Relaxed structures from a DFT study of N on C's site next to P on Si's site in SiC (P63mc)

They can include metastable forms and reference structures, such as a clean host or a free molecule. Learned potentials proposed many of the starting structures, and made any amorphous part.

A periodic cell (C79NPSi79, charge +2), relaxed in HSE06:
160
Lattice="-6.1457 10.6446 0 7.6821 -2.6612 -10.0564 -12.2914 -5.3223 0" pbc="T T T"
Si -3.075 -5.322 -10.053
Si -4.612 -2.665 -10.054
Si -1.537 -2.662 -10.054
Si 1.54 -2.651 -10.053
Si 4.608 -2.661 -10.055
Si 0.009 -0.004 -10.053
Si -10.749 2.659 -10.055
Si 1.533 2.656 -10.055
Si 3.066 5.319 -10.054
Si 0.003 -5.305 -10.04
Si -6.164 0.003 -10.044
Si -3.057 -0.007 -10.04
Si -7.688 2.644 -10.043
P -4.629 2.65 -10.049
Si -1.508 2.632 -10.041
Si 0.005 5.325 -10.05
Si -3.083 5.362 -10.04
C -4.596 2.67 -8.254
C -6.146 -5.323 -8.17
C -3.074 -5.321 -8.169
C -7.683 -2.659 -8.172
C -4.611 -2.663 -8.169
C -1.539 -2.662 -8.171
C 1.536 -2.661 -8.172
C 4.61 -2.664 -8.173
C -9.218 0.001 -8.17
C -6.143 0.001 -8.17
C -3.075 -0.004 -8.169
C -0.002 0 -8.173
C 3.073 0.001 -8.172
C -10.753 2.662 -8.171
C -7.681 2.665 -8.169
C -1.549 2.668 -8.185
C 1.533 2.663 -8.174
C -6.15 5.324 -8.168
C -3.073 5.31 -8.184
C 0 5.323 -8.171
Si -6.164 1.764 -7.55
Si -4.612 -6.209 -7.542
Si -6.149 -3.55 -7.543
Si -3.076 -3.549 -7.539
Si -0.002 -3.54 -7.537
Si -7.689 -0.89 -7.538
Si -4.611 -0.897 -7.535
Si -1.532 -0.892 -7.537
Si 1.539 -0.884 -7.54
Si 4.609 -0.886 -7.543
Si -9.225 1.772 -7.537
Si -3.059 1.759 -7.546
Si 0.006 1.771 -7.543
Si 3.072 1.774 -7.543
Si -7.692 4.44 -7.535
Si -1.528 4.441 -7.538
Si 1.537 4.436 -7.539
Si -4.616 4.457 -7.546
Si -3.072 7.106 -7.542
Si 0.002 7.099 -7.54
C -9.221 -3.547 -5.651
C -10.756 -0.886 -5.651
C -1.537 -0.886 -5.65
C -6.138 1.78 -5.666
C -3.082 1.777 -5.666
C -0.006 1.776 -5.657
C -4.611 4.429 -5.665
C -1.539 4.435 -5.655
C -6.146 7.097 -5.65
C -3.073 7.094 -5.653
C -7.683 -6.209 -5.647
C -6.149 -3.548 -5.648
C -3.075 -3.548 -5.644
C -7.683 -0.886 -5.648
C -4.611 -0.892 -5.644
C 1.537 -0.885 -5.649
C -12.292 1.774 -5.65
C -9.219 1.775 -5.648
C -10.756 4.435 -5.647
C -7.688 4.439 -5.643
Si -6.146 -5.322 -5.044
Si -7.687 -2.661 -5.032
Si -4.612 -2.667 -5.03
Si -1.535 -2.659 -5.03
Si -9.221 -0.001 -5.028
Si -6.146 0 -5.033
Si -3.073 -0.002 -5.031
Si 0 0.002 -5.03
Si 3.073 0.003 -5.031
Si -10.757 2.66 -5.031
Si -7.683 2.663 -5.032
Si -4.609 2.662 -5.028
Si -1.538 2.663 -5.032
Si 1.534 2.663 -5.032
Si -9.225 5.325 -5.03
Si -6.148 5.325 -5.031
Si -3.072 5.322 -5.031
Si 0.001 5.322 -5.03
Si -4.609 7.985 -5.03
Si -1.535 7.983 -5.031
C -9.213 -5.321 -3.135
C -10.757 -2.662 -3.145
C -7.684 -2.664 -3.136
C -4.613 -2.671 -3.117
C -12.294 -0.002 -3.144
C -9.221 -0.001 -3.141
C -6.146 0.001 -3.145
C -3.074 -0.002 -3.145
C 0.003 0.001 -3.143
C -13.825 2.664 -3.136
C -10.758 2.661 -3.135
C -7.682 2.66 -3.145
C -4.61 2.661 -3.146
C -1.54 2.658 -3.148
C -12.287 5.324 -3.135
C -9.229 5.324 -3.116
C -6.148 5.322 -3.145
C -3.075 5.323 -3.146
C -7.681 7.984 -3.143
C -4.607 7.984 -3.144
Si -10.764 6.203 -2.557
Si -10.754 -4.433 -2.517
Si -7.679 -4.436 -2.534
Si -12.294 -1.777 -2.517
Si -9.225 -1.775 -2.517
Si -6.153 -1.768 -2.52
Si -3.065 -1.773 -2.52
Si -13.827 0.885 -2.518
Si -10.759 0.881 -2.517
Si -7.684 0.885 -2.517
Si -4.608 0.888 -2.516
Si -1.534 0.886 -2.517
Si -15.366 3.547 -2.516
Si -9.217 3.537 -2.519
Si -6.144 3.547 -2.516
Si -3.072 3.548 -2.516
Si -12.291 3.55 -2.534
Si -7.677 6.215 -2.52
Si -4.609 6.21 -2.516
Si -6.142 8.873 -2.516
C -10.733 -4.434 -0.623
C -12.29 -1.776 -0.624
C -9.214 -1.785 -0.623
C -6.143 -1.786 -0.625
C -13.818 0.904 -0.625
C -10.763 0.895 -0.623
C -7.684 0.885 -0.624
C -4.606 0.886 -0.625
C -1.533 0.878 -0.624
C -15.363 3.549 -0.621
C -6.147 3.548 -0.625
C -12.275 3.628 -0.604
C -9.228 3.555 -0.625
C -3.069 3.553 -0.625
C -13.75 6.183 -0.604
N -10.823 6.17 -0.598
C -7.713 6.214 -0.627
C -4.618 6.211 -0.625
C -9.229 8.841 -0.627
C -6.146 8.869 -0.624
Si -4.605 2.665 0
Si -1.537 2.659 0
Si -3.075 5.327 0

A periodic cell (C79NPSi79), relaxed in HSE06:
160
Lattice="-6.1457 10.6446 0 7.6821 -2.6612 -10.0564 -12.2914 -5.3223 0" pbc="T T T"
Si -3.071 -5.33 -10.055
Si 0.016 -5.319 -10.053
Si -4.614 -2.655 -10.055
Si -3.061 0.013 -10.051
Si -6.177 0.007 -10.028
Si -7.689 2.628 -10.029
P -5.21 2.315 -9.798
C -6.145 -5.321 -8.169
C -3.075 -5.319 -8.168
C -7.688 -2.67 -8.168
C -4.608 -2.663 -8.168
C -1.538 -2.661 -8.173
C 1.535 -2.664 -8.177
C 4.609 -2.656 -8.172
C -9.222 -0.002 -8.169
C -3.077 0.004 -8.172
C -0.002 0.002 -8.177
C 3.072 -0.004 -8.171
C -10.764 2.662 -8.169
C -1.544 2.675 -8.206
C 1.537 2.661 -8.173
C -6.146 5.317 -8.173
C -3.065 5.311 -8.205
C 0.001 5.325 -8.174
C -6.155 -0.035 -8.145
C -7.715 2.669 -8.145
C -4.606 2.664 -8.139
Si -6.179 1.755 -7.562
Si -3.06 1.777 -7.554
Si -0.004 1.779 -7.559
Si -4.601 4.446 -7.555
Si -3.071 7.094 -7.558
Si -4.611 -6.208 -7.539
Si -6.147 -3.549 -7.538
Si -3.075 -3.549 -7.542
Si -0.002 -3.549 -7.546
Si -7.691 -0.901 -7.531
Si -4.616 -0.895 -7.533
Si -1.537 -0.887 -7.545
Si 1.535 -0.888 -7.546
Si 4.611 -0.884 -7.536
Si -9.235 1.774 -7.532
Si 3.069 1.769 -7.541
Si -7.692 4.434 -7.534
Si -1.534 4.438 -7.549
Si 1.535 4.435 -7.542
Si -0.004 7.098 -7.542
C -10.76 -0.888 -5.65
C -1.537 -0.886 -5.655
C 1.536 -0.887 -5.654
C -12.295 1.775 -5.651
C -3.077 1.778 -5.664
C -0.008 1.777 -5.663
C -4.609 4.432 -5.664
C -1.538 4.436 -5.659
C -6.148 7.095 -5.658
C -3.073 7.093 -5.662
C -7.676 -6.205 -5.638
C -9.223 -3.55 -5.649
C -6.146 -3.546 -5.644
C -3.074 -3.547 -5.649
C -7.692 -0.891 -5.642
C -4.61 -0.887 -5.644
C -9.228 1.771 -5.642
C -6.162 1.767 -5.649
C -10.755 4.437 -5.644
C -7.684 4.437 -5.644
Si -9.219 -5.322 -5.025
Si -6.135 -5.315 -5.011
Si -7.687 -2.663 -5.026
Si -4.607 -2.659 -5.024
Si -1.536 -2.66 -5.032
Si -9.225 -0.002 -5.023
Si -6.152 0.001 -5.027
Si -3.073 0.003 -5.033
Si 0 0.003 -5.034
Si -10.759 2.661 -5.027
Si -7.686 2.657 -5.027
Si -4.621 2.656 -5.04
Si -1.54 2.664 -5.034
Si 1.532 2.66 -5.031
Si -9.217 5.325 -5.024
Si -6.145 5.321 -5.034
Si -3.073 5.321 -5.034
Si -0.003 5.323 -5.029
Si -4.611 7.981 -5.038
Si -1.537 7.983 -5.028
C -4.609 2.661 -3.15
C -4.61 7.981 -3.155
C -9.211 -5.322 -3.138
C -10.756 -2.663 -3.143
C -7.682 -2.664 -3.141
C -4.603 -2.657 -3.136
C -12.292 0.001 -3.143
C -9.221 -0.002 -3.138
C -6.146 -0.003 -3.14
C -3.068 0.007 -3.148
C 0.004 0.002 -3.148
C -13.823 2.666 -3.14
C -10.757 2.663 -3.141
C -7.685 2.661 -3.139
C -1.535 2.664 -3.148
C -12.263 5.339 -3.103
C -9.212 5.326 -3.136
C -6.139 5.321 -3.148
C -3.071 5.323 -3.148
C -7.678 7.986 -3.147
Si -10.752 -4.436 -2.505
Si -7.669 -4.435 -2.516
Si -12.29 -1.773 -2.513
Si -9.219 -1.777 -2.514
Si -6.143 -1.776 -2.517
Si -3.062 -1.764 -2.515
Si -13.827 0.888 -2.506
Si -10.756 0.888 -2.513
Si -7.683 0.886 -2.514
Si -4.608 0.888 -2.517
Si -1.532 0.891 -2.516
Si -15.369 3.544 -2.517
Si -6.144 3.547 -2.517
Si -3.072 3.548 -2.517
Si -12.284 3.559 -2.516
Si -9.219 3.551 -2.517
Si -10.716 6.232 -2.48
Si -7.668 6.213 -2.515
Si -4.605 6.209 -2.517
Si -6.141 8.873 -2.518
N -10.532 6.339 -0.716
C -10.76 -4.439 -0.616
C -12.285 -1.77 -0.621
C -9.21 -1.782 -0.622
C -6.123 -1.798 -0.628
C -13.834 0.882 -0.618
C -10.757 0.899 -0.622
C -7.682 0.886 -0.623
C -4.608 0.887 -0.625
C -1.533 0.896 -0.625
C -15.39 3.532 -0.637
C -12.292 3.528 -0.625
C -6.143 3.547 -0.625
C -3.073 3.544 -0.624
C -9.227 3.58 -0.626
C -13.845 6.22 -0.627
C -7.654 6.215 -0.625
C -4.604 6.204 -0.625
C -9.2 8.893 -0.625
C -6.143 8.875 -0.626
Si -13.824 -2.657 -0.001
Si -9.22 -0.001 -0.002
Si -6.138 -0.007 -0.005
Si -3.065 0.012 -0.002
Si -0.001 0.004 0
Si -7.683 2.67 -0.004
Si -4.608 2.659 -0.002
Si -6.134 5.321 -0.002
Si -3.071 5.317 0
Si -9.21 5.364 -0.035
Si -10.715 7.97 -0.035
Si -7.671 7.991 -0.005
Si -4.617 7.977 -0.003

A periodic cell (C79NPSi79, charge +2), relaxed in DD-r2SCAN (15.1% exact exchange):
160
Lattice="-6.1389 10.6329 0 7.6736 -2.6582 -10.0476 -12.2778 -5.3164 0" pbc="T T T"
Si -3.071 -5.316 -10.043
Si 0.003 -5.299 -10.03
Si -4.607 -2.662 -10.044
Si -1.535 -2.659 -10.044
Si 4.603 -2.658 -10.045
Si 1.538 -2.648 -10.043
Si -6.159 0.002 -10.033
Si -3.053 -0.007 -10.03
Si 0.01 -0.004 -10.043
Si -7.681 2.64 -10.033
P -4.626 2.646 -10.037
Si -1.506 2.629 -10.03
Si -10.737 2.656 -10.045
Si 1.532 2.653 -10.045
Si 4.601 2.662 -10.046
Si 0.005 5.319 -10.04
Si 3.062 5.313 -10.044
Si -3.08 5.357 -10.03
C -6.14 -5.317 -8.162
C -3.071 -5.316 -8.161
C -7.674 -2.656 -8.164
C -4.606 -2.659 -8.162
C -1.537 -2.659 -8.163
C 1.534 -2.658 -8.164
C 4.604 -2.661 -8.165
C -9.209 0.001 -8.162
C -6.136 0 -8.162
C -3.071 -0.004 -8.161
C -0.002 0 -8.165
C 3.07 0.001 -8.164
C -10.741 2.659 -8.163
C -7.672 2.662 -8.161
C -4.592 2.667 -8.244
C -1.547 2.665 -8.178
C 1.531 2.66 -8.166
C -6.143 5.318 -8.161
C -3.07 5.305 -8.177
C 0 5.317 -8.163
Si -4.607 -6.202 -7.535
Si -6.142 -3.546 -7.536
Si -3.073 -3.545 -7.531
Si -0.002 -3.536 -7.529
Si -7.68 -0.89 -7.53
Si -4.606 -0.896 -7.528
Si -1.53 -0.891 -7.529
Si 1.538 -0.883 -7.532
Si 4.604 -0.884 -7.535
Si -9.215 1.77 -7.53
Si -6.159 1.762 -7.542
Si -3.055 1.756 -7.538
Si 0.006 1.769 -7.535
Si 3.069 1.772 -7.535
Si -7.683 4.435 -7.527
Si -1.527 4.436 -7.53
Si 1.535 4.431 -7.531
Si -4.611 4.452 -7.538
Si -3.069 7.098 -7.534
Si 0.001 7.091 -7.533
C -6.131 1.778 -5.66
C -3.078 1.775 -5.66
C -0.006 1.774 -5.651
C -4.606 4.424 -5.659
C -7.674 -6.202 -5.641
C -9.211 -3.543 -5.645
C -6.142 -3.544 -5.642
C -3.072 -3.544 -5.639
C -10.745 -0.885 -5.645
C -7.675 -0.885 -5.642
C -4.606 -0.891 -5.638
C -1.536 -0.885 -5.645
C 1.535 -0.885 -5.644
C -12.278 1.772 -5.644
C -9.209 1.773 -5.642
C -10.745 4.43 -5.641
C -7.679 4.434 -5.638
C -1.537 4.43 -5.65
C -6.14 7.089 -5.644
C -3.07 7.086 -5.648
Si -6.139 -5.316 -5.039
Si -7.678 -2.658 -5.026
Si -4.607 -2.664 -5.025
Si -1.534 -2.656 -5.024
Si -9.211 -0.001 -5.022
Si -6.139 -0.001 -5.027
Si -3.07 -0.002 -5.025
Si 0 0.001 -5.024
Si 3.069 0.003 -5.025
Si -10.745 2.657 -5.026
Si -7.675 2.66 -5.027
Si -4.604 2.659 -5.023
Si -1.536 2.66 -5.026
Si 1.532 2.66 -5.026
Si -9.215 5.319 -5.025
Si -6.142 5.319 -5.025
Si -3.068 5.316 -5.025
Si 0.001 5.316 -5.024
Si -4.604 7.977 -5.024
Si -1.533 7.974 -5.026
C -9.202 -5.315 -3.132
C -10.745 -2.659 -3.141
C -7.675 -2.661 -3.132
C -4.608 -2.669 -3.114
C -12.281 -0.002 -3.141
C -9.211 -0.001 -3.137
C -6.139 0.001 -3.141
C -3.07 -0.002 -3.141
C 0.003 0.001 -3.14
C -13.81 2.662 -3.133
C -10.747 2.658 -3.132
C -7.674 2.657 -3.141
C -4.605 2.658 -3.143
C -1.538 2.656 -3.144
C -12.274 5.319 -3.132
C -9.219 5.318 -3.114
C -6.141 5.316 -3.141
C -3.072 5.317 -3.143
C -7.673 7.975 -3.139
C -4.602 7.975 -3.14
Si -10.752 6.197 -2.556
Si -10.742 -4.428 -2.514
Si -7.67 -4.432 -2.531
Si -12.28 -1.775 -2.513
Si -9.215 -1.773 -2.514
Si -6.146 -1.767 -2.516
Si -3.062 -1.772 -2.517
Si -13.812 0.884 -2.515
Si -10.747 0.88 -2.513
Si -7.676 0.884 -2.513
Si -4.603 0.887 -2.513
Si -1.532 0.885 -2.513
Si -15.349 3.543 -2.512
Si -12.277 3.547 -2.531
Si -9.207 3.534 -2.516
Si -6.137 3.543 -2.513
Si -3.068 3.544 -2.513
Si -7.669 6.208 -2.516
Si -4.604 6.203 -2.513
Si -6.135 8.863 -2.513
C -10.722 -4.429 -0.622
C -12.277 -1.774 -0.622
C -9.203 -1.783 -0.622
C -6.136 -1.784 -0.623
C -13.803 0.903 -0.623
C -10.75 0.894 -0.622
C -7.675 0.884 -0.623
C -4.601 0.885 -0.623
C -1.531 0.878 -0.623
C -15.346 3.545 -0.62
C -6.14 3.544 -0.623
C -3.066 3.549 -0.623
C -12.262 3.623 -0.603
C -9.218 3.552 -0.623
C -13.736 6.177 -0.602
N -10.808 6.164 -0.598
C -7.704 6.206 -0.625
C -4.613 6.204 -0.623
C -9.219 8.832 -0.625
C -6.14 8.859 -0.622
Si -4.6 2.662 0.001
Si -1.536 2.656 0.001

A periodic cell (C79NPSi79), relaxed in DD-r2SCAN (15.1% exact exchange):
160
Lattice="-6.1389 10.6329 0 7.6736 -2.6582 -10.0476 -12.2778 -5.3164 0" pbc="T T T"
Si -3.067 -5.324 -10.045
Si 0.016 -5.313 -10.042
Si -4.609 -2.652 -10.045
Si -6.17 0.011 -10.017
Si -3.057 0.013 -10.041
Si -7.678 2.623 -10.017
Si 4.606 2.654 -10.046
P -5.207 2.312 -9.787
C -6.139 -5.315 -8.161
C -3.071 -5.313 -8.16
C -7.679 -2.667 -8.16
C -4.603 -2.66 -8.16
C -1.536 -2.658 -8.165
C 1.534 -2.661 -8.169
C 4.604 -2.653 -8.164
C -9.212 -0.002 -8.161
C -3.074 0.004 -8.164
C -0.002 0.002 -8.169
C 3.069 -0.003 -8.163
C -10.752 2.66 -8.161
C -1.542 2.672 -8.197
C 1.536 2.658 -8.165
C -6.139 5.311 -8.165
C -3.062 5.306 -8.197
C 0.001 5.319 -8.166
C -6.148 -0.036 -8.136
C -7.708 2.667 -8.136
C -4.6 2.661 -8.131
Si -6.173 1.753 -7.558
Si -0.003 1.777 -7.551
Si -3.068 7.086 -7.55
Si -4.606 -6.201 -7.531
Si -6.14 -3.545 -7.531
Si -3.072 -3.545 -7.534
Si -0.002 -3.545 -7.538
Si -7.683 -0.9 -7.523
Si -4.611 -0.894 -7.525
Si -1.535 -0.886 -7.537
Si 1.534 -0.887 -7.538
Si 4.606 -0.883 -7.529
Si -9.226 1.772 -7.523
Si -3.056 1.775 -7.547
Si 3.066 1.767 -7.533
Si -7.684 4.429 -7.526
Si -4.596 4.442 -7.547
Si -1.532 4.433 -7.542
Si 1.533 4.43 -7.534
Si -0.004 7.09 -7.534
C -3.074 1.776 -5.658
C -0.007 1.775 -5.657
C -4.604 4.428 -5.659
C -1.536 4.432 -5.653
C -6.141 7.088 -5.651
C -3.07 7.085 -5.656
C -7.667 -6.198 -5.633
C -9.212 -3.546 -5.643
C -6.139 -3.542 -5.637
C -3.07 -3.543 -5.643
C -10.748 -0.887 -5.644
C -7.683 -0.89 -5.636
C -4.604 -0.886 -5.638
C -1.536 -0.884 -5.649
C 1.535 -0.886 -5.648
C -12.281 1.773 -5.645
C -9.218 1.769 -5.636
C -6.154 1.765 -5.644
C -10.742 4.432 -5.638
C -7.675 4.432 -5.638
Si -9.208 -5.316 -5.019
Si -6.128 -5.309 -5.006
Si -7.678 -2.66 -5.021
Si -4.602 -2.656 -5.018
Si -1.534 -2.657 -5.026
Si -9.214 -0.002 -5.018
Si -6.145 0.001 -5.022
Si -3.07 0.003 -5.027
Si 0 0.003 -5.028
Si -10.747 2.658 -5.021
Si -7.677 2.654 -5.022
Si -4.616 2.653 -5.035
Si -1.538 2.661 -5.029
Si 1.53 2.658 -5.025
Si -9.207 5.319 -5.018
Si -6.138 5.316 -5.028
Si -3.069 5.315 -5.028
Si -0.002 5.317 -5.023
Si -4.605 7.972 -5.032
Si -1.535 7.974 -5.022
C -4.605 7.972 -3.151
C -9.2 -5.316 -3.134
C -10.744 -2.66 -3.139
C -7.673 -2.661 -3.137
C -4.597 -2.654 -3.133
C -12.279 0.002 -3.139
C -9.211 -0.002 -3.135
C -6.139 -0.002 -3.136
C -3.065 0.007 -3.144
C 0.004 0.003 -3.144
C -13.808 2.663 -3.136
C -10.745 2.66 -3.137
C -7.676 2.659 -3.136
C -4.604 2.659 -3.147
C -1.533 2.661 -3.144
C -12.249 5.333 -3.099
C -9.202 5.32 -3.132
C -6.132 5.316 -3.145
C -3.067 5.318 -3.145
C -7.669 7.977 -3.143
Si -10.74 -4.431 -2.501
Si -7.66 -4.43 -2.513
Si -12.276 -1.77 -2.51
Si -9.208 -1.775 -2.51
Si -6.136 -1.774 -2.514
Si -3.059 -1.762 -2.512
Si -13.812 0.888 -2.502
Si -10.744 0.887 -2.51
Si -7.674 0.885 -2.511
Si -4.602 0.887 -2.514
Si -1.53 0.891 -2.512
Si -15.352 3.54 -2.513
Si -9.208 3.547 -2.514
Si -6.137 3.544 -2.514
Si -3.069 3.545 -2.514
Si -12.27 3.555 -2.513
Si -10.704 6.225 -2.476
Si -7.659 6.206 -2.512
Si -4.6 6.202 -2.513
Si -6.134 8.863 -2.515
N -10.517 6.334 -0.715
C -10.746 -4.435 -0.614
C -12.271 -1.768 -0.62
C -9.199 -1.78 -0.62
C -6.116 -1.796 -0.626
C -13.818 0.883 -0.616
C -10.744 0.899 -0.62
C -7.673 0.886 -0.621
C -4.602 0.886 -0.624
C -1.531 0.895 -0.623
C -15.374 3.527 -0.636
C -12.278 3.524 -0.624
C -6.136 3.544 -0.623
C -3.069 3.541 -0.623
C -9.216 3.576 -0.625
C -13.829 6.214 -0.626
C -7.645 6.208 -0.623
C -4.599 6.197 -0.623
C -9.19 8.883 -0.623
C -6.136 8.865 -0.624
Si -12.278 -5.312 0.001
Si -13.808 -2.653 0
Si -9.209 0 0
Si -6.131 -0.006 -0.003
Si -3.062 0.012 -0.001
Si -7.674 2.668 -0.003
Si -4.603 2.656 0
Si -6.127 5.316 -0.001
Si -9.2 5.359 -0.033
Si -10.703 7.961 -0.034
Si -7.663 7.983 -0.004
Si -4.613 7.968 -0.002

A periodic cell (C79NPSi79, charge +2), relaxed in r2SCAN:
160
Lattice="-6.1558 10.6621 0 7.6947 -2.6655 -10.0771 -12.3115 -5.3311 0" pbc="T T T"
Si -3.08 -5.331 -10.073
Si 0.003 -5.313 -10.059
Si -4.619 -2.669 -10.073
Si -1.539 -2.666 -10.073
Si 1.543 -2.655 -10.073
Si 4.616 -2.665 -10.074
Si -6.177 0.002 -10.062
Si -3.061 -0.007 -10.059
Si 0.01 -0.004 -10.073
Si 3.082 0.004 -10.076
Si 6.155 -0.002 -10.076
Si -7.703 2.647 -10.062
Si -1.508 2.636 -10.059
Si -10.767 2.663 -10.075
P -4.642 2.651 -10.065
Si 1.536 2.66 -10.074
Si 4.614 2.67 -10.076
Si 0.004 5.334 -10.069
Si 3.07 5.327 -10.073
Si -3.088 5.373 -10.059
C -4.605 2.673 -8.267
C -6.156 -5.332 -8.187
C -3.079 -5.33 -8.185
C -7.695 -2.663 -8.188
C -4.619 -2.667 -8.186
C -1.541 -2.666 -8.187
C 1.539 -2.666 -8.188
C 4.617 -2.668 -8.189
C -9.234 0.001 -8.186
C -6.154 0 -8.186
C -3.079 -0.004 -8.185
C -0.002 0 -8.189
C 3.078 0.001 -8.188
C -10.771 2.666 -8.187
C -7.694 2.669 -8.185
C -1.551 2.672 -8.201
C 1.535 2.667 -8.19
C -6.16 5.333 -8.185
C -3.079 5.32 -8.2
C 0 5.332 -8.187
Si -4.619 -6.219 -7.557
Si -6.159 -3.555 -7.558
Si -3.081 -3.555 -7.554
Si -0.002 -3.546 -7.552
Si -7.702 -0.893 -7.552
Si -1.534 -0.893 -7.551
Si 1.542 -0.886 -7.554
Si 4.616 -0.887 -7.557
Si -9.241 1.774 -7.552
Si -6.177 1.766 -7.563
Si -3.063 1.761 -7.56
Si 0.007 1.774 -7.557
Si 3.077 1.777 -7.557
Si -1.531 4.448 -7.552
Si 1.539 4.443 -7.553
Si -4.623 4.465 -7.56
Si -3.077 7.118 -7.556
Si 0.001 7.11 -7.555
Si -4.619 -0.898 -7.55
Si -7.704 4.447 -7.55
C -7.695 -6.219 -5.658
C -9.236 -3.553 -5.662
C -6.159 -3.554 -5.659
C -3.08 -3.554 -5.656
C -10.774 -0.888 -5.662
C -7.696 -0.887 -5.659
C -4.618 -0.893 -5.655
C -1.54 -0.888 -5.661
C 1.539 -0.887 -5.66
C -12.312 1.777 -5.661
C -9.234 1.778 -5.658
C -6.149 1.783 -5.676
C -3.087 1.78 -5.677
C -0.006 1.779 -5.667
C -10.774 4.442 -5.659
C -7.7 4.446 -5.655
C -4.619 4.436 -5.676
C -1.541 4.443 -5.667
C -6.156 7.109 -5.661
C -3.078 7.106 -5.664
Si -6.156 -5.33 -5.054
Si -7.699 -2.666 -5.041
Si -4.619 -2.671 -5.04
Si -1.538 -2.664 -5.039
Si -9.236 -0.001 -5.037
Si -6.156 -0.001 -5.041
Si -3.078 -0.002 -5.04
Si 0.001 0.001 -5.038
Si 3.078 0.003 -5.04
Si -10.775 2.664 -5.04
Si -7.697 2.667 -5.041
Si -4.617 2.667 -5.038
Si -1.54 2.667 -5.041
Si 1.536 2.667 -5.04
Si -9.24 5.334 -5.04
Si -6.159 5.334 -5.04
Si -3.077 5.331 -5.04
Si 0.001 5.331 -5.039
Si -4.617 7.999 -5.039
Si -1.537 7.996 -5.04
C -10.775 -2.667 -3.15
C -6.156 0.001 -3.151
C -3.079 -0.002 -3.151
C -7.695 2.664 -3.151
C -4.618 2.666 -3.153
C -1.542 2.663 -3.154
C -6.158 5.331 -3.151
C -3.08 5.332 -3.152
C -9.228 -5.33 -3.141
C -7.696 -2.669 -3.142
C -4.62 -2.676 -3.124
C -12.314 -0.002 -3.15
C -9.236 -0.001 -3.147
C 0.003 0.001 -3.149
C -13.848 2.669 -3.142
C -10.776 2.666 -3.141
C -12.307 5.333 -3.142
C -9.244 5.333 -3.124
C -7.694 7.997 -3.149
C -4.615 7.997 -3.149
Si -10.781 6.214 -2.565
Si -10.771 -4.44 -2.521
Si -7.691 -4.444 -2.539
Si -12.314 -1.78 -2.521
Si -9.24 -1.778 -2.521
Si -6.163 -1.772 -2.524
Si -3.071 -1.777 -2.524
Si -13.85 0.887 -2.522
Si -10.777 0.883 -2.521
Si -7.697 0.886 -2.521
Si -4.615 0.89 -2.521
Si -1.536 0.887 -2.521
Si -9.233 3.544 -2.523
Si -15.392 3.552 -2.52
Si -12.311 3.557 -2.539
Si -6.154 3.553 -2.52
Si -3.077 3.554 -2.52
Si -7.69 6.225 -2.524
Si -4.617 6.22 -2.521
Si -6.152 8.887 -2.52
C -10.752 -4.441 -0.624
C -12.31 -1.779 -0.624
C -9.228 -1.788 -0.624
C -6.153 -1.789 -0.625
C -13.842 0.905 -0.625
C -10.78 0.897 -0.624
C -7.696 0.887 -0.625
C -4.614 0.888 -0.625
C -1.535 0.881 -0.625
C -15.389 3.554 -0.622
C -12.297 3.631 -0.605
C -9.243 3.561 -0.625
C -6.157 3.554 -0.625
C -3.074 3.559 -0.625
C -13.776 6.194 -0.605
N -10.834 6.184 -0.601
C -7.724 6.223 -0.627
C -4.625 6.221 -0.625
C -9.244 8.857 -0.627
C -6.157 8.884 -0.624
